Relaxed structures: Pm-3m VRh3(100) on Cmcm Sr2Ta2O7(010)

3 cells of VRh3(100) on 2 of Sr2Ta2O7(010), with [010] along [100]; the film is strained by +4.9% and +0.6% in the plane and −2.3% along its normal. The learned potential PET-MAD placed the film on the substrate, for up to three pairs of terminations. DFT then relaxed up to 6 Å on each side of the interface, with the rest of the substrate held and the rest of the film rigid, and the same atoms of each slab alone.

The interface (56 O, 36 Rh, 16 Sr, 16 Ta and 12 V atoms), relaxed in r2SCAN+rVV10:
136
Lattice="3.9549 0 0 0 11.3787 0 0 0 53.76" pbc="T T F"
O 1.979 2.858 7.301
O 1.978 5.657 7.313
O 1.979 8.547 7.301
O 1.978 11.347 7.313
Sr 0 4.257 7.806
Sr 0 9.946 7.806
Ta 1.979 1.418 8.419
Ta 1.979 7.107 8.419
O 0 1.422 8.783
O 0 7.112 8.783
O 1.977 0.03 10.15
O 1.975 2.824 10.141
O 1.977 5.72 10.15
O 1.975 8.513 10.141
Sr 0.005 1.424 11.386
Ta 1.982 4.268 11.374
Sr 0.005 7.113 11.386
Ta 1.982 9.958 11.374
O 0 4.267 11.582
O 0 9.956 11.582
O 1.977 0 12.864
O 1.977 2.845 12.864
O 1.977 5.689 12.864
O 1.977 8.534 12.864
O 0 1.422 14.145
O 0 7.112 14.145
Sr 0 4.267 14.319
Sr 0 9.956 14.319
Ta 1.977 1.422 14.361
Ta 1.977 7.112 14.361
O 1.977 2.893 15.569
O 1.977 5.641 15.569
O 1.977 8.582 15.569
O 1.977 11.331 15.569
O 0 4.267 16.928
O 0 9.956 16.928
Ta 1.977 4.267 17.214
Ta 1.977 9.956 17.214
O 1.977 2.907 18.486
O 1.977 5.627 18.486
O 1.977 8.596 18.486
O 1.977 11.317 18.486
Sr 0 1.422 18.652
Sr 0 7.112 18.652
Sr 1.977 4.267 20.668
Sr 1.977 9.956 20.668
O 0 0.062 20.834
O 0 2.783 20.834
O 0 5.751 20.834
O 0 8.472 20.834
Ta 0 1.422 22.105
Ta 0 7.112 22.105
O 1.977 1.422 22.392
O 1.977 7.112 22.392
O 0 0.048 23.751
O 0 2.796 23.751
O 0 5.737 23.751
O 0 8.486 23.751
Sr 1.977 1.422 25.001
Ta 0 4.267 24.959
Sr 1.977 7.112 25.001
Ta 0 9.956 24.959
O 1.977 4.267 25.175
O 1.977 9.956 25.175
O 0 0 26.456
O 0 2.845 26.456
O 0 5.689 26.456
O 0 8.534 26.456
O 1.978 1.423 27.814
O 1.979 7.113 27.814
Ta 0.001 1.422 27.857
Sr 1.979 4.291 27.892
Ta 0.001 7.111 27.925
Sr 1.979 9.93 27.892
O 0.001 0.006 29.209
O 0 2.849 29.202
O 0.003 5.657 29.233
O 0.003 8.574 29.228
O 1.98 4.169 30.503
O 1.98 10.056 30.502
Ta 0.004 4.173 30.797
Ta 0.004 10.042 30.796
Sr 1.984 1.416 30.906
Sr 1.974 7.104 31.19
O 0.011 0.123 32
O 0.01 2.708 31.989
O 3.947 5.647 31.977
O 3.947 8.566 31.973
V 3.946 1.418 33.73
Rh 1.946 3.323 33.718
Rh 1.946 10.888 33.717
V 3.937 5.413 33.895
V 3.937 8.798 33.893
Rh 1.959 7.107 34.027
Rh 1.946 1.416 35.471
Rh 3.926 3.32 35.496
Rh 3.925 10.891 35.495
Rh 1.952 5.156 35.63
Rh 1.952 9.056 35.633
Rh 3.934 7.107 35.715
Rh 1.956 3.266 37.42
Rh 1.956 10.947 37.42
V 3.937 1.417 37.454
V 3.934 5.164 37.507
Rh 1.956 7.106 37.477
V 3.934 9.048 37.507
Rh 1.956 1.417 39.267
Rh 3.933 3.313 39.267
Rh 1.956 5.21 39.267
Rh 3.933 7.106 39.267
Rh 1.956 9.003 39.267
Rh 3.933 10.899 39.267
V 3.933 1.417 41.109
Rh 1.956 3.313 41.109
V 3.933 5.21 41.109
Rh 1.956 7.106 41.109
V 3.933 9.003 41.109
Rh 1.956 10.899 41.109
Rh 1.952 1.416 42.904
Rh 3.932 3.312 42.891
Rh 1.952 5.209 42.904
Rh 3.932 7.105 42.891
Rh 1.952 9.002 42.904
Rh 3.932 10.898 42.891
Rh 1.95 3.311 44.74
Rh 1.95 7.104 44.74
Rh 1.95 10.897 44.74
V 3.944 1.421 44.846
V 3.944 5.214 44.846
V 3.944 9.007 44.846
Rh 3.933 3.316 46.44
Rh 3.933 7.109 46.44
Rh 3.933 10.901 46.44
Rh 1.96 1.415 46.478
Rh 1.96 5.208 46.478
Rh 1.96 9.001 46.478

The strained slab of Pm-3m VRh3(100) alone (36 Rh and 12 V atoms), relaxed in r2SCAN+rVV10:
48
Lattice="3.9549 0 0 0 11.3787 0 0 0 25.92" pbc="T T F"
Rh 1.785 3.312 6.583
Rh 1.784 7.108 6.583
Rh 1.784 10.894 6.583
V 0.123 1.418 6.857
V 0.123 5.211 6.856
V 0.124 9.004 6.856
Rh 1.985 1.416 8.418
Rh 3.905 3.313 8.445
Rh 1.984 5.21 8.418
Rh 3.905 7.106 8.446
Rh 1.984 9.002 8.422
Rh 3.905 10.899 8.446
Rh 1.961 3.313 10.307
Rh 1.961 7.105 10.308
Rh 1.961 10.899 10.308
V 0.013 1.417 10.373
V 0.013 5.21 10.373
V 0.013 9.003 10.372
Rh 1.962 1.417 12.135
Rh 3.94 3.313 12.135
Rh 1.962 5.21 12.135
Rh 3.94 7.106 12.135
Rh 1.962 9.002 12.135
Rh 3.94 10.899 12.135
V 3.94 1.417 13.976
Rh 1.962 3.313 13.976
V 3.94 5.21 13.976
Rh 1.962 7.106 13.976
V 3.94 9.002 13.976
Rh 1.962 10.899 13.976
Rh 1.959 1.416 15.771
Rh 3.939 3.312 15.758
Rh 1.959 5.209 15.771
Rh 3.939 7.105 15.758
Rh 1.959 9.002 15.771
Rh 3.939 10.898 15.758
Rh 1.957 3.311 17.607
Rh 1.957 7.104 17.607
Rh 1.957 10.897 17.607
V 3.951 1.421 17.714
V 3.951 5.214 17.714
V 3.951 9.007 17.714
Rh 1.966 1.415 19.345
Rh 3.94 3.316 19.308
Rh 1.966 5.208 19.345
Rh 3.94 7.108 19.308
Rh 1.966 9.001 19.345
Rh 3.94 10.901 19.308

The interface (56 O, 36 Rh, 16 Sr, 16 Ta and 12 V atoms), relaxed in r2SCAN+rVV10:
136
Lattice="3.9549 0 0 0 11.3787 0 0 0 53.76" pbc="T T F"
O 1.979 2.858 7.032
O 1.978 5.657 7.044
O 1.979 8.547 7.032
O 1.978 11.347 7.044
Sr 0 4.257 7.538
Sr 0 9.946 7.538
Ta 1.979 1.418 8.151
Ta 1.979 7.107 8.151
O 0 1.422 8.514
O 0 7.112 8.514
O 1.977 0.03 9.881
O 1.975 2.824 9.873
O 1.977 5.72 9.881
O 1.975 8.513 9.873
Sr 0.005 1.424 11.117
Ta 1.982 4.268 11.105
Sr 0.005 7.113 11.117
Ta 1.982 9.958 11.105
O 0 4.267 11.314
O 0 9.956 11.314
O 1.977 0 12.595
O 1.977 2.845 12.595
O 1.977 5.689 12.595
O 1.977 8.534 12.595
O 0 1.422 13.876
O 0 7.112 13.876
Ta 1.977 1.422 14.092
Sr 0 4.267 14.05
Ta 1.977 7.112 14.092
Sr 0 9.956 14.05
O 1.977 2.893 15.3
O 1.977 5.641 15.3
O 1.977 8.582 15.3
O 1.977 11.331 15.3
O 0 4.267 16.66
O 0 9.956 16.66
Ta 1.977 4.267 16.946
Ta 1.977 9.956 16.946
O 1.977 2.907 18.217
O 1.977 5.627 18.217
O 1.977 8.596 18.217
O 1.977 11.317 18.217
Sr 0 1.422 18.383
Sr 0 7.112 18.383
Sr 1.977 4.267 20.399
Sr 1.977 9.956 20.399
O 0 0.062 20.566
O 0 2.783 20.566
O 0 5.751 20.566
O 0 8.472 20.566
Ta 0 1.422 21.837
Ta 0 7.112 21.837
O 1.977 1.422 22.123
O 1.977 7.112 22.123
O 0 0.048 23.483
O 0 2.796 23.483
O 0 5.737 23.483
O 0 8.486 23.483
Sr 1.977 1.422 24.733
Ta 0 4.267 24.691
Sr 1.977 7.112 24.733
Ta 0 9.956 24.691
O 1.977 4.267 24.906
O 1.977 9.956 24.906
O 0 0 26.188
O 0 2.845 26.188
O 0 5.689 26.188
O 0 8.534 26.188
O 1.978 1.392 27.49
O 1.978 7.119 27.482
Sr 1.978 4.273 27.617
Ta 0 1.415 27.674
Ta 0 7.118 27.678
Sr 1.978 9.955 27.666
O 0 2.991 28.743
O 0 8.643 28.852
O 0 0.062 29.015
O 0 5.764 29
O 1.978 4.282 30.197
O 1.978 9.946 30.276
Ta 0 4.135 30.528
Ta 0 9.842 30.62
Sr 1.978 1.188 31.261
Sr 1.978 6.857 31.295
O 0 2.563 31.417
O 0 8.336 31.678
O 0 5.403 31.885
O 0 11.188 31.885
Rh 3.954 0.789 33.984
Rh 3.954 4.626 34.009
Rh 3.954 8.356 33.995
Rh 1.977 2.706 34.095
Rh 1.977 10.265 34.089
Rh 1.976 6.485 34.197
V 1.977 0.803 35.659
V 1.977 4.559 35.713
V 1.977 8.413 35.691
Rh 3.954 2.689 35.774
Rh 3.954 6.508 35.837
Rh 3.954 10.261 35.8
Rh 3.954 0.793 37.645
Rh 1.976 2.691 37.654
Rh 3.954 4.59 37.654
Rh 1.977 6.487 37.677
Rh 3.954 8.39 37.661
Rh 1.976 10.285 37.658
V 1.976 0.799 39.446
Rh 3.954 2.695 39.446
V 1.976 4.591 39.446
Rh 3.954 6.488 39.446
V 1.976 8.384 39.446
Rh 3.954 10.281 39.446
Rh 3.954 0.799 41.288
Rh 1.976 2.695 41.288
Rh 3.954 4.591 41.288
Rh 1.976 6.488 41.288
Rh 3.954 8.384 41.288
Rh 1.976 10.281 41.288
V 1.973 0.798 43.039
V 1.973 4.591 43.039
V 1.973 8.384 43.039
Rh 0 2.694 43.123
Rh 0 6.487 43.123
Rh 0 10.28 43.123
Rh 3.951 0.797 44.995
Rh 1.974 2.691 44.98
Rh 3.951 4.59 44.995
Rh 1.974 6.484 44.98
Rh 3.951 8.382 44.995
Rh 1.974 10.277 44.98
V 1.981 0.796 46.584
V 1.981 4.589 46.584
V 1.981 8.382 46.584
Rh 3.946 2.693 46.826
Rh 3.946 6.486 46.826
Rh 3.946 10.279 46.826

The strained slab of Pm-3m VRh3(100) alone (36 Rh and 12 V atoms), relaxed in r2SCAN+rVV10:
48
Lattice="3.9549 0 0 0 11.3787 0 0 0 25.92" pbc="T T F"
Rh 0.001 0.823 6.561
Rh 1.978 2.719 6.585
Rh 0.001 4.615 6.561
Rh 1.978 6.512 6.585
Rh 0.001 8.408 6.561
Rh 1.978 10.305 6.585
V 1.979 0.822 8.164
V 1.979 4.615 8.164
V 1.979 8.408 8.164
Rh 0 2.719 8.32
Rh 0 6.512 8.32
Rh 0 10.305 8.32
Rh 0 0.823 10.155
Rh 1.977 2.719 10.17
Rh 0 4.615 10.155
Rh 1.977 6.512 10.17
Rh 0 8.408 10.155
Rh 1.977 10.305 10.17
V 1.977 0.823 11.954
Rh 0 2.719 11.954
V 1.977 4.615 11.954
Rh 0 6.512 11.954
V 1.977 8.408 11.954
Rh 0 10.305 11.954
Rh 0 0.823 13.795
Rh 1.977 2.719 13.795
Rh 0 4.615 13.795
Rh 1.977 6.512 13.795
Rh 0 8.408 13.795
Rh 1.977 10.305 13.795
V 1.974 0.822 15.546
V 1.974 4.615 15.546
V 1.974 8.408 15.546
Rh 0.001 2.718 15.63
Rh 0.001 6.511 15.63
Rh 0.001 10.304 15.63
Rh 3.952 0.821 17.502
Rh 1.975 2.715 17.487
Rh 3.952 4.613 17.502
Rh 1.975 6.508 17.487
Rh 3.952 8.406 17.502
Rh 1.975 10.301 17.487
V 1.982 0.82 19.091
V 1.982 4.613 19.091
V 1.982 8.406 19.091
Rh 3.947 2.717 19.334
Rh 3.947 6.51 19.334
Rh 3.947 10.303 19.334
